Relaxed structures from a DFT study of the reaction Ni* + WCl6(g) → [1 W in Ni's place, with 4 Cl adsorbed]* + NiCl2(g) at a top Ni atom (originally bonded to 5 O) on bare NiO(100)

They can include metastable forms and reference structures, such as a clean host or a free molecule. Learned potentials proposed many of the starting structures, and made any amorphous part.

A slab (Cl4Ni79O80W, net moment 2 μB), relaxed in r2SCAN+rVV10 with the first 64 atoms held:
164
Lattice="11.7531 0 0 2.9383 11.7208 0 0 0 27.5" pbc="T T F"
O 0 0.001 6
O 2.938 0.001 6
O 5.876 0.001 6
O 8.815 0.001 6
Ni 1.469 1.471 6.013
Ni 4.407 1.471 6.012
Ni 7.346 1.471 6.012
Ni 10.284 1.471 6.012
O 2.938 2.932 6
O 5.876 2.932 6
O 8.815 2.932 6
O 11.753 2.932 6
Ni 1.469 4.401 6.013
Ni 4.407 4.401 6.013
Ni 7.346 4.401 6.013
Ni 10.284 4.401 6.013
O 2.938 5.862 6
O 5.876 5.862 6
O 8.815 5.862 6
O 11.753 5.862 6
Ni 4.407 7.331 6.013
Ni 7.346 7.331 6.013
Ni 10.284 7.331 6.013
Ni 13.222 7.331 6.013
O 2.938 8.792 6
O 5.877 8.792 6
O 8.815 8.792 6
O 11.753 8.792 6
Ni 4.407 10.261 6.013
Ni 7.346 10.261 6.013
Ni 10.284 10.261 6.013
Ni 13.222 10.261 6.013
Ni 2.938 2.915 8.049
Ni 5.877 2.915 8.049
Ni 8.815 2.915 8.049
Ni 11.753 2.915 8.049
Ni 2.938 5.845 8.049
Ni 5.877 5.845 8.049
Ni 8.815 5.845 8.049
Ni 11.753 5.845 8.049
Ni 2.938 8.775 8.049
Ni 5.877 8.775 8.049
Ni 8.815 8.775 8.049
Ni 11.753 8.775 8.049
Ni 2.938 11.705 8.049
Ni 5.876 11.705 8.049
Ni 8.815 11.705 8.049
Ni 11.753 11.705 8.049
O 1.469 1.448 8.062
O 4.407 1.448 8.061
O 7.346 1.448 8.061
O 10.284 1.448 8.062
O 1.469 4.378 8.062
O 4.407 4.378 8.062
O 7.346 4.378 8.062
O 10.284 4.378 8.062
O 4.407 7.308 8.062
O 7.346 7.308 8.062
O 10.284 7.308 8.062
O 13.222 7.308 8.062
O 4.407 10.238 8.062
O 7.346 10.238 8.062
O 10.284 10.238 8.062
O 13.222 10.238 8.062
Ni 1.476 1.437 10.127
Ni 4.41 1.432 10.144
Ni 7.343 1.438 10.141
Ni 10.276 1.449 10.125
O 2.942 2.905 10.126
O 5.879 2.905 10.142
O 8.805 2.911 10.133
O 11.756 2.908 10.126
Ni 1.469 4.364 10.12
Ni 4.412 4.359 10.125
Ni 7.348 4.373 10.145
Ni 10.277 4.374 10.132
O 2.946 5.84 10.124
O 5.86 5.827 10.122
O 8.818 5.828 10.13
O 11.759 5.833 10.118
Ni 4.412 7.3 10.118
Ni 7.349 7.307 10.113
Ni 10.282 7.307 10.123
Ni 13.217 7.303 10.118
O 2.947 8.765 10.13
O 5.86 8.775 10.141
O 8.819 8.781 10.131
O 11.758 8.769 10.124
Ni 4.413 10.239 10.144
Ni 10.281 10.234 10.14
Ni 13.217 10.239 10.132
O 2.939 11.696 10.114
O 5.882 11.691 10.149
O 8.81 11.694 10.144
O 11.752 11.7 10.133
Ni 7.348 10.232 10.156
O 7.314 7.299 12.095
O 1.483 1.445 12.184
O 4.407 1.423 12.222
O 7.341 1.435 12.213
O 10.267 1.464 12.179
Ni 2.944 2.877 12.199
Ni 5.888 2.896 12.231
Ni 8.801 2.922 12.223
Ni 11.746 2.9 12.197
O 1.483 4.363 12.193
O 4.405 4.365 12.2
O 10.279 4.383 12.2
Ni 2.935 5.808 12.167
Ni 5.916 5.834 12.174
Ni 11.751 5.818 12.185
Ni 8.789 5.881 12.227
O 10.314 7.299 12.165
O 13.234 7.28 12.176
Ni 5.898 8.749 12.212
Ni 8.791 8.721 12.23
Ni 2.928 8.772 12.172
Ni 11.769 8.787 12.204
O 10.29 10.228 12.208
O 13.228 10.223 12.219
Ni 2.934 11.699 12.16
Ni 8.812 11.669 12.242
Ni 11.758 11.695 12.225
O 7.34 4.383 12.264
O 4.403 7.267 12.303
O 4.412 10.193 12.256
O 7.334 10.202 12.284
Ni 5.875 11.658 12.265
O 11.733 0.087 14.105
Ni 1.466 1.433 14.237
Ni 10.266 1.465 14.239
O 11.752 2.913 14.243
Ni 4.383 4.219 14.233
Ni 1.449 4.312 14.232
O 11.791 5.794 14.242
O 2.983 5.86 14.24
O 5.631 5.864 14.205
O 8.926 5.883 14.225
Ni 10.397 7.314 14.19
Ni 13.151 7.26 14.225
O 2.985 8.481 14.173
O 8.957 8.737 14.221
O 11.823 8.775 14.249
Ni 4.411 1.367 14.276
Ni 7.345 1.436 14.271
O 2.922 2.872 14.263
O 5.874 2.88 14.27
O 8.812 2.914 14.26
Ni 10.289 4.359 14.255
O 5.588 8.659 14.289
Ni 10.33 10.226 14.267
O 5.866 11.65 14.303
O 8.825 11.669 14.278
O 11.752 11.714 14.263
Ni 7.396 4.41 14.412
Ni 7.416 10.145 14.425
Ni 13.255 10.319 14.416
Ni 4.26 10.369 14.441
W 4.441 7.258 14.504
Ni 8.108 7.256 15.374
Cl 2.748 10.273 16.433
Cl 7.421 5.338 16.573
Cl 7.429 9.081 16.585
Cl 4.33 7.159 16.734

A slab (Cl4Ni79O80W, net moment 2 μB), relaxed in r2SCAN+rVV10 with the first 64 atoms held:
164
Lattice="11.7531 0 0 2.9383 11.7208 0 0 0 27.5" pbc="T T F"
O 0 0.001 6
O 2.938 0.001 6
O 5.876 0.001 6
O 8.815 0.001 6
Ni 1.469 1.471 6.013
Ni 4.407 1.471 6.012
Ni 7.346 1.471 6.012
Ni 10.284 1.471 6.012
O 2.938 2.932 6
O 5.876 2.932 6
O 8.815 2.932 6
O 11.753 2.932 6
Ni 1.469 4.401 6.013
Ni 4.407 4.401 6.013
Ni 7.346 4.401 6.013
Ni 10.284 4.401 6.013
O 2.938 5.862 6
O 5.876 5.862 6
O 8.815 5.862 6
O 11.753 5.862 6
Ni 4.407 7.331 6.013
Ni 7.346 7.331 6.013
Ni 10.284 7.331 6.013
Ni 13.222 7.331 6.013
O 2.938 8.792 6
O 5.877 8.792 6
O 8.815 8.792 6
O 11.753 8.792 6
Ni 4.407 10.261 6.013
Ni 7.346 10.261 6.013
Ni 10.284 10.261 6.013
Ni 13.222 10.261 6.013
Ni 2.938 2.915 8.049
Ni 5.877 2.915 8.049
Ni 8.815 2.915 8.049
Ni 11.753 2.915 8.049
Ni 2.938 5.845 8.049
Ni 5.877 5.845 8.049
Ni 8.815 5.845 8.049
Ni 11.753 5.845 8.049
Ni 2.938 8.775 8.049
Ni 5.877 8.775 8.049
Ni 8.815 8.775 8.049
Ni 11.753 8.775 8.049
Ni 2.938 11.705 8.049
Ni 5.876 11.705 8.049
Ni 8.815 11.705 8.049
Ni 11.753 11.705 8.049
O 1.469 1.448 8.062
O 4.407 1.448 8.061
O 7.346 1.448 8.061
O 10.284 1.448 8.062
O 1.469 4.378 8.062
O 4.407 4.378 8.062
O 7.346 4.378 8.062
O 10.284 4.378 8.062
O 4.407 7.308 8.062
O 7.346 7.308 8.062
O 10.284 7.308 8.062
O 13.222 7.308 8.062
O 4.407 10.238 8.062
O 7.346 10.238 8.062
O 10.284 10.238 8.062
O 13.222 10.238 8.062
Ni 1.476 1.437 10.127
Ni 4.41 1.432 10.144
Ni 7.343 1.438 10.141
Ni 10.275 1.449 10.125
O 2.942 2.905 10.126
O 5.879 2.905 10.141
O 8.805 2.911 10.133
O 11.755 2.908 10.126
Ni 1.469 4.364 10.12
Ni 4.412 4.359 10.125
Ni 7.348 4.373 10.145
Ni 10.277 4.374 10.132
O 2.946 5.84 10.124
O 5.86 5.827 10.122
O 8.818 5.828 10.13
O 11.759 5.833 10.118
Ni 4.412 7.3 10.118
Ni 7.349 7.307 10.113
Ni 10.282 7.307 10.123
Ni 13.217 7.303 10.118
O 2.947 8.765 10.13
O 5.86 8.775 10.141
O 8.819 8.781 10.131
O 11.757 8.769 10.124
Ni 4.413 10.239 10.144
Ni 10.281 10.234 10.14
Ni 13.217 10.239 10.132
O 2.939 11.696 10.114
O 5.882 11.69 10.149
O 8.81 11.694 10.144
O 11.752 11.7 10.133
Ni 7.348 10.232 10.156
O 7.314 7.299 12.095
O 1.483 1.445 12.184
O 4.407 1.423 12.223
O 7.341 1.435 12.214
O 10.267 1.464 12.18
Ni 2.944 2.877 12.199
Ni 5.888 2.896 12.231
Ni 8.8 2.922 12.223
Ni 11.746 2.9 12.197
O 1.483 4.363 12.193
O 4.405 4.365 12.199
O 10.279 4.383 12.2
Ni 2.935 5.808 12.167
Ni 5.916 5.834 12.174
Ni 11.752 5.818 12.185
Ni 8.789 5.882 12.227
O 10.314 7.299 12.165
O 13.234 7.28 12.176
Ni 5.898 8.749 12.212
Ni 8.791 8.721 12.23
Ni 2.928 8.772 12.171
Ni 11.769 8.787 12.204
O 10.29 10.228 12.208
O 13.228 10.224 12.219
Ni 2.934 11.699 12.16
Ni 8.812 11.669 12.242
Ni 11.758 11.695 12.225
O 7.34 4.383 12.264
O 4.403 7.267 12.303
O 4.412 10.193 12.256
O 7.334 10.202 12.284
Ni 5.875 11.658 12.265
O 11.732 0.087 14.105
Ni 1.467 1.433 14.237
Ni 10.266 1.465 14.239
O 11.752 2.913 14.243
Ni 4.383 4.219 14.233
Ni 1.449 4.311 14.232
O 11.791 5.794 14.242
O 2.982 5.861 14.24
O 5.631 5.863 14.205
O 8.926 5.884 14.225
Ni 10.398 7.314 14.19
Ni 13.152 7.261 14.225
O 2.987 8.482 14.173
O 8.957 8.737 14.221
O 11.823 8.775 14.249
Ni 4.411 1.367 14.276
Ni 7.345 1.436 14.271
O 2.922 2.871 14.263
O 5.874 2.88 14.27
O 8.812 2.915 14.261
Ni 10.289 4.359 14.255
O 5.59 8.658 14.288
Ni 10.33 10.226 14.267
O 5.865 11.649 14.303
O 8.825 11.669 14.278
O 11.751 11.714 14.263
Ni 7.396 4.412 14.412
Ni 7.416 10.146 14.425
Ni 13.254 10.32 14.416
Ni 4.259 10.369 14.441
W 4.441 7.258 14.503
Ni 8.108 7.26 15.373
Cl 2.748 10.271 16.433
Cl 7.421 5.344 16.573
Cl 7.428 9.09 16.582
Cl 4.33 7.161 16.734

A slab (Cl4Ni79O80W, net moment 2 μB), relaxed in r2SCAN+rVV10 with the first 64 atoms held:
164
Lattice="11.7531 0 0 2.9383 11.7208 0 0 0 27.5" pbc="T T F"
O 0 0.001 6
O 2.938 0.001 6
O 5.876 0.001 6
O 8.815 0.001 6
Ni 1.469 1.471 6.013
Ni 4.407 1.471 6.012
Ni 7.346 1.471 6.012
Ni 10.284 1.471 6.012
O 2.938 2.932 6
O 5.876 2.932 6
O 8.815 2.932 6
O 11.753 2.932 6
Ni 1.469 4.401 6.013
Ni 4.407 4.401 6.013
Ni 7.346 4.401 6.013
Ni 10.284 4.401 6.013
O 2.938 5.862 6
O 5.876 5.862 6
O 8.815 5.862 6
O 11.753 5.862 6
Ni 4.407 7.331 6.013
Ni 7.346 7.331 6.013
Ni 10.284 7.331 6.013
Ni 13.222 7.331 6.013
O 2.938 8.792 6
O 5.877 8.792 6
O 8.815 8.792 6
O 11.753 8.792 6
Ni 4.407 10.261 6.013
Ni 7.346 10.261 6.013
Ni 10.284 10.261 6.013
Ni 13.222 10.261 6.013
Ni 2.938 2.915 8.049
Ni 5.877 2.915 8.049
Ni 8.815 2.915 8.049
Ni 11.753 2.915 8.049
Ni 2.938 5.845 8.049
Ni 5.877 5.845 8.049
Ni 8.815 5.845 8.049
Ni 11.753 5.845 8.049
Ni 2.938 8.775 8.049
Ni 5.877 8.775 8.049
Ni 8.815 8.775 8.049
Ni 11.753 8.775 8.049
Ni 2.938 11.705 8.049
Ni 5.876 11.705 8.049
Ni 8.815 11.705 8.049
Ni 11.753 11.705 8.049
O 1.469 1.448 8.062
O 4.407 1.448 8.061
O 7.346 1.448 8.061
O 10.284 1.448 8.062
O 1.469 4.378 8.062
O 4.407 4.378 8.062
O 7.346 4.378 8.062
O 10.284 4.378 8.062
O 4.407 7.308 8.062
O 7.346 7.308 8.062
O 10.284 7.308 8.062
O 13.222 7.308 8.062
O 4.407 10.238 8.062
O 7.346 10.238 8.062
O 10.284 10.238 8.062
O 13.222 10.238 8.062
Ni 1.462 1.443 10.138
Ni 4.405 1.444 10.132
Ni 7.352 1.434 10.132
Ni 10.288 1.439 10.141
O 2.933 2.91 10.139
O 5.879 2.906 10.128
O 8.816 2.906 10.132
O 11.753 2.908 10.138
Ni 1.463 4.372 10.147
Ni 4.406 4.361 10.128
Ni 7.349 4.364 10.124
Ni 10.288 4.373 10.136
O 2.956 5.826 10.126
O 5.871 5.839 10.128
O 8.807 5.832 10.12
O 11.749 5.823 10.127
Ni 4.404 7.299 10.12
Ni 7.351 7.303 10.121
Ni 10.286 7.303 10.12
Ni 13.218 7.302 10.11
O 2.957 8.774 10.134
O 5.868 8.763 10.129
O 8.809 8.77 10.117
O 11.75 8.778 10.125
Ni 4.404 10.241 10.137
Ni 7.347 10.242 10.134
Ni 10.289 10.233 10.135
Ni 13.22 10.231 10.15
O 2.936 11.692 10.143
O 5.872 11.699 10.128
O 8.814 11.702 10.129
O 11.761 11.696 10.138
O 13.253 7.291 12.09
O 1.454 1.443 12.205
O 7.357 1.436 12.198
O 10.287 1.43 12.214
O 4.407 1.454 12.203
Ni 2.921 2.909 12.227
Ni 5.883 2.883 12.202
Ni 8.826 2.889 12.211
Ni 11.752 2.913 12.23
O 4.416 4.378 12.207
O 7.335 4.365 12.201
O 10.282 4.373 12.207
Ni 2.901 5.838 12.181
Ni 5.885 5.817 12.176
Ni 8.815 5.819 12.191
Ni 11.777 5.873 12.229
O 7.331 7.283 12.188
O 10.262 7.288 12.155
Ni 2.909 8.741 12.195
Ni 11.779 8.716 12.223
Ni 5.893 8.774 12.172
Ni 8.806 8.784 12.183
O 4.402 10.202 12.235
O 7.331 10.229 12.216
O 10.289 10.227 12.198
Ni 2.928 11.676 12.244
Ni 5.879 11.702 12.202
Ni 8.813 11.686 12.212
Ni 11.763 11.667 12.234
O 1.469 4.382 12.266
O 4.419 7.279 12.306
O 13.235 10.201 12.266
O 2.912 0.03 14.204
Ni 4.435 4.237 14.236
Ni 7.379 4.302 14.238
O 8.768 5.786 14.245
O 3.199 5.892 14.218
O 11.641 5.867 14.23
Ni 7.42 7.298 14.247
Ni 10.181 7.298 14.182
O 5.805 8.564 14.194
O 8.793 8.745 14.19
O 11.625 8.727 14.212
O 8.839 11.719 14.226
Ni 4.406 1.409 14.265
Ni 7.363 1.397 14.254
Ni 10.29 1.396 14.27
Ni 1.454 1.461 14.263
O 2.937 2.912 14.264
O 5.902 2.893 14.261
O 8.819 2.874 14.259
O 11.733 2.892 14.267
Ni 10.271 4.341 14.263
O 5.836 5.922 14.261
O 3.203 8.671 14.26
Ni 10.25 10.214 14.263
Ni 4.465 10.345 14.292
O 2.931 11.656 14.284
O 11.756 11.668 14.268
Ni 1.405 4.404 14.414
Ni 13.145 10.143 14.416
Ni 7.381 10.285 14.427
W 4.381 7.284 14.52
Ni 12.467 7.251 15.371
Cl 1.412 5.339 16.571
Cl 13.134 9.085 16.579
Cl 7.043 10.078 16.608
Cl 4.489 7.28 16.749

A slab (Cl4Ni79O80W, net moment 2 μB), relaxed in r2SCAN+rVV10 with the first 64 atoms held:
164
Lattice="11.7531 0 0 2.9383 11.7208 0 0 0 27.5" pbc="T T F"
O 0 0.001 6
O 2.938 0.001 6
O 5.876 0.001 6
O 8.815 0.001 6
Ni 1.469 1.471 6.013
Ni 4.407 1.471 6.012
Ni 7.346 1.471 6.012
Ni 10.284 1.471 6.012
O 2.938 2.932 6
O 5.876 2.932 6
O 8.815 2.932 6
O 11.753 2.932 6
Ni 1.469 4.401 6.013
Ni 4.407 4.401 6.013
Ni 7.346 4.401 6.013
Ni 10.284 4.401 6.013
O 2.938 5.862 6
O 5.876 5.862 6
O 8.815 5.862 6
O 11.753 5.862 6
Ni 4.407 7.331 6.013
Ni 7.346 7.331 6.013
Ni 10.284 7.331 6.013
Ni 13.222 7.331 6.013
O 2.938 8.792 6
O 5.877 8.792 6
O 8.815 8.792 6
O 11.753 8.792 6
Ni 4.407 10.261 6.013
Ni 7.346 10.261 6.013
Ni 10.284 10.261 6.013
Ni 13.222 10.261 6.013
Ni 2.938 2.915 8.049
Ni 5.877 2.915 8.049
Ni 8.815 2.915 8.049
Ni 11.753 2.915 8.049
Ni 2.938 5.845 8.049
Ni 5.877 5.845 8.049
Ni 8.815 5.845 8.049
Ni 11.753 5.845 8.049
Ni 2.938 8.775 8.049
Ni 5.877 8.775 8.049
Ni 8.815 8.775 8.049
Ni 11.753 8.775 8.049
Ni 2.938 11.705 8.049
Ni 5.876 11.705 8.049
Ni 8.815 11.705 8.049
Ni 11.753 11.705 8.049
O 1.469 1.448 8.062
O 4.407 1.448 8.061
O 7.346 1.448 8.061
O 10.284 1.448 8.062
O 1.469 4.378 8.062
O 4.407 4.378 8.062
O 7.346 4.378 8.062
O 10.284 4.378 8.062
O 4.407 7.308 8.062
O 7.346 7.308 8.062
O 10.284 7.308 8.062
O 13.222 7.308 8.062
O 4.407 10.238 8.062
O 7.346 10.238 8.062
O 10.284 10.238 8.062
O 13.222 10.238 8.062
Ni 1.473 1.444 10.137
Ni 4.412 1.444 10.145
Ni 7.338 1.45 10.146
Ni 10.282 1.452 10.132
O 2.93 2.899 10.127
O 5.889 2.901 10.14
O 8.809 2.914 10.14
O 11.75 2.908 10.135
Ni 1.469 4.36 10.14
Ni 4.413 4.358 10.115
Ni 7.34 4.368 10.143
Ni 10.281 4.372 10.14
O 8.808 5.832 10.141
O 11.76 5.828 10.13
O 2.933 5.851 10.123
O 5.881 5.856 10.139
Ni 4.407 7.293 10.115
Ni 7.35 7.297 10.143
Ni 10.288 7.292 10.125
Ni 13.216 7.297 10.125
O 2.945 8.758 10.132
O 5.869 8.758 10.13
O 8.812 8.763 10.111
O 11.76 8.766 10.121
Ni 4.406 10.241 10.124
Ni 7.349 10.239 10.133
Ni 10.289 10.238 10.119
Ni 13.219 10.239 10.125
O 2.933 11.697 10.125
O 5.877 11.692 10.127
O 8.818 11.696 10.127
O 11.757 11.707 10.128
O 4.412 4.394 12.096
O 1.467 1.423 12.2
O 4.421 1.41 12.217
O 10.275 1.447 12.201
O 7.332 1.46 12.227
Ni 2.979 2.906 12.224
Ni 8.799 2.91 12.225
Ni 11.762 2.902 12.225
O 1.477 4.359 12.242
O 7.321 4.389 12.238
O 10.273 4.369 12.214
Ni 2.943 5.77 12.168
Ni 5.862 5.802 12.207
Ni 8.805 5.842 12.237
Ni 11.765 5.806 12.219
O 10.312 7.276 12.177
O 13.244 7.293 12.201
Ni 2.928 8.761 12.183
Ni 5.891 8.769 12.17
Ni 8.83 8.755 12.153
Ni 11.755 8.762 12.19
O 4.383 10.209 12.185
O 7.342 10.206 12.219
O 10.319 10.237 12.166
O 13.232 10.225 12.201
Ni 5.89 11.677 12.216
Ni 8.82 11.679 12.21
Ni 11.747 11.715 12.207
Ni 14.684 11.707 12.199
Ni 5.821 2.934 12.284
O 4.4 7.279 12.328
O 7.312 7.277 12.258
O 8.957 8.75 14.095
O 2.902 2.769 14.186
O 3.021 6.041 14.192
Ni 10.311 7.271 14.228
Ni 13.132 7.299 14.238
O 5.616 8.685 14.169
O 11.791 8.771 14.245
Ni 10.318 10.222 14.227
Ni 4.372 10.296 14.235
Ni 13.194 10.261 14.243
O 5.866 11.593 14.234
O 8.869 11.626 14.22
Ni 4.418 1.269 14.326
Ni 1.467 1.394 14.261
Ni 7.315 1.431 14.292
Ni 10.271 1.447 14.257
O 5.894 2.944 14.328
O 8.801 2.909 14.27
O 11.732 2.877 14.257
Ni 7.348 4.345 14.275
Ni 10.29 4.353 14.269
O 8.795 5.822 14.284
O 11.765 5.818 14.261
O 3.001 8.688 14.261
O 11.76 11.705 14.255
O 14.659 11.679 14.258
Ni 1.495 4.281 14.385
O 5.826 6.052 14.382
Ni 7.504 7.44 14.441
Ni 7.43 10.174 14.402
W 4.411 7.225 14.501
Ni 4.217 3.481 15.449
Cl 7.413 8.889 16.423
Cl 4.529 1.586 16.645
Cl 2.383 4.369 16.555
Cl 4.273 7.359 16.74

A slab (Cl4Ni79O80W, net moment 4 μB), relaxed in r2SCAN+rVV10 with the first 64 atoms held:
164
Lattice="11.7531 0 0 2.9383 11.7208 0 0 0 27.5" pbc="T T F"
O 0 0.001 6
O 2.938 0.001 6
O 5.876 0.001 6
O 8.815 0.001 6
Ni 1.469 1.471 6.013
Ni 4.407 1.471 6.012
Ni 7.346 1.471 6.012
Ni 10.284 1.471 6.012
O 2.938 2.932 6
O 5.876 2.932 6
O 8.815 2.932 6
O 11.753 2.932 6
Ni 1.469 4.401 6.013
Ni 4.407 4.401 6.013
Ni 7.346 4.401 6.013
Ni 10.284 4.401 6.013
O 2.938 5.862 6
O 5.876 5.862 6
O 8.815 5.862 6
O 11.753 5.862 6
Ni 4.407 7.331 6.013
Ni 7.346 7.331 6.013
Ni 10.284 7.331 6.013
Ni 13.222 7.331 6.013
O 2.938 8.792 6
O 5.877 8.792 6
O 8.815 8.792 6
O 11.753 8.792 6
Ni 4.407 10.261 6.013
Ni 7.346 10.261 6.013
Ni 10.284 10.261 6.013
Ni 13.222 10.261 6.013
Ni 2.938 2.915 8.049
Ni 5.877 2.915 8.049
Ni 8.815 2.915 8.049
Ni 11.753 2.915 8.049
Ni 2.938 5.845 8.049
Ni 5.877 5.845 8.049
Ni 8.815 5.845 8.049
Ni 11.753 5.845 8.049
Ni 2.938 8.775 8.049
Ni 5.877 8.775 8.049
Ni 8.815 8.775 8.049
Ni 11.753 8.775 8.049
Ni 2.938 11.705 8.049
Ni 5.876 11.705 8.049
Ni 8.815 11.705 8.049
Ni 11.753 11.705 8.049
O 1.469 1.448 8.062
O 4.407 1.448 8.061
O 7.346 1.448 8.061
O 10.284 1.448 8.062
O 1.469 4.378 8.062
O 4.407 4.378 8.062
O 7.346 4.378 8.062
O 10.284 4.378 8.062
O 4.407 7.308 8.062
O 7.346 7.308 8.062
O 10.284 7.308 8.062
O 13.222 7.308 8.062
O 4.407 10.238 8.062
O 7.346 10.238 8.062
O 10.284 10.238 8.062
O 13.222 10.238 8.062
Ni 1.462 1.444 10.14
Ni 4.405 1.443 10.134
Ni 7.353 1.433 10.134
Ni 10.288 1.439 10.143
O 2.933 2.909 10.139
O 5.88 2.904 10.128
O 8.816 2.905 10.133
O 11.753 2.909 10.139
Ni 1.464 4.372 10.147
Ni 4.407 4.36 10.128
Ni 7.348 4.363 10.124
Ni 10.287 4.372 10.137
O 2.958 5.825 10.123
O 5.872 5.84 10.128
O 8.806 5.831 10.119
O 11.748 5.822 10.123
Ni 4.405 7.299 10.12
Ni 7.35 7.303 10.122
Ni 10.283 7.303 10.117
Ni 13.22 7.302 10.103
O 2.959 8.776 10.131
O 5.867 8.763 10.129
O 8.808 8.771 10.116
O 11.749 8.78 10.124
Ni 4.405 10.242 10.138
Ni 7.346 10.242 10.134
Ni 10.289 10.232 10.138
Ni 13.221 10.231 10.15
O 2.936 11.693 10.144
O 5.872 11.7 10.127
O 8.815 11.7 10.131
O 11.761 11.694 10.14
O 10.251 7.291 12.147
O 13.256 7.295 12.075
O 1.453 1.447 12.207
O 7.359 1.431 12.2
O 10.288 1.43 12.218
O 4.409 1.454 12.206
Ni 2.922 2.912 12.231
Ni 5.885 2.88 12.202
Ni 8.827 2.888 12.213
Ni 11.752 2.918 12.234
O 4.416 4.377 12.206
O 7.333 4.361 12.202
O 10.281 4.375 12.209
Ni 2.902 5.839 12.179
Ni 5.883 5.818 12.178
Ni 8.809 5.817 12.189
Ni 11.778 5.884 12.217
O 7.329 7.284 12.189
Ni 2.91 8.742 12.193
Ni 11.78 8.706 12.215
Ni 5.891 8.775 12.175
Ni 8.803 8.784 12.186
O 4.403 10.205 12.236
O 7.33 10.231 12.217
O 10.298 10.214 12.209
Ni 2.929 11.678 12.246
Ni 5.879 11.705 12.202
Ni 8.816 11.682 12.215
Ni 11.765 11.663 12.238
O 1.471 4.384 12.264
O 4.417 7.281 12.306
O 13.234 10.196 12.267
O 2.913 0.038 14.204
Ni 4.441 4.239 14.234
Ni 7.376 4.295 14.239
O 8.752 5.778 14.244
O 3.199 5.884 14.219
O 11.64 5.88 14.203
Ni 7.412 7.299 14.249
Ni 10.16 7.276 14.179
O 5.8 8.564 14.196
O 8.792 8.749 14.195
O 11.644 8.675 14.201
O 8.846 11.711 14.228
Ni 4.408 1.41 14.266
Ni 7.367 1.39 14.255
Ni 10.292 1.395 14.273
Ni 1.456 1.473 14.265
O 2.934 2.923 14.273
O 5.904 2.887 14.262
O 8.823 2.868 14.262
O 11.736 2.908 14.274
Ni 10.266 4.348 14.269
O 5.831 5.929 14.262
O 3.201 8.684 14.26
Ni 10.253 10.199 14.278
Ni 4.47 10.349 14.293
O 11.757 11.649 14.272
O 2.935 11.662 14.285
Ni 1.399 4.449 14.404
Ni 13.161 10.13 14.411
Ni 7.379 10.286 14.428
W 4.365 7.288 14.521
Ni 12.361 7.296 15.336
Cl 13.067 5.546 16.542
Cl 13.061 9.043 16.541
Cl 7.03 10.09 16.609
Cl 4.474 7.289 16.749
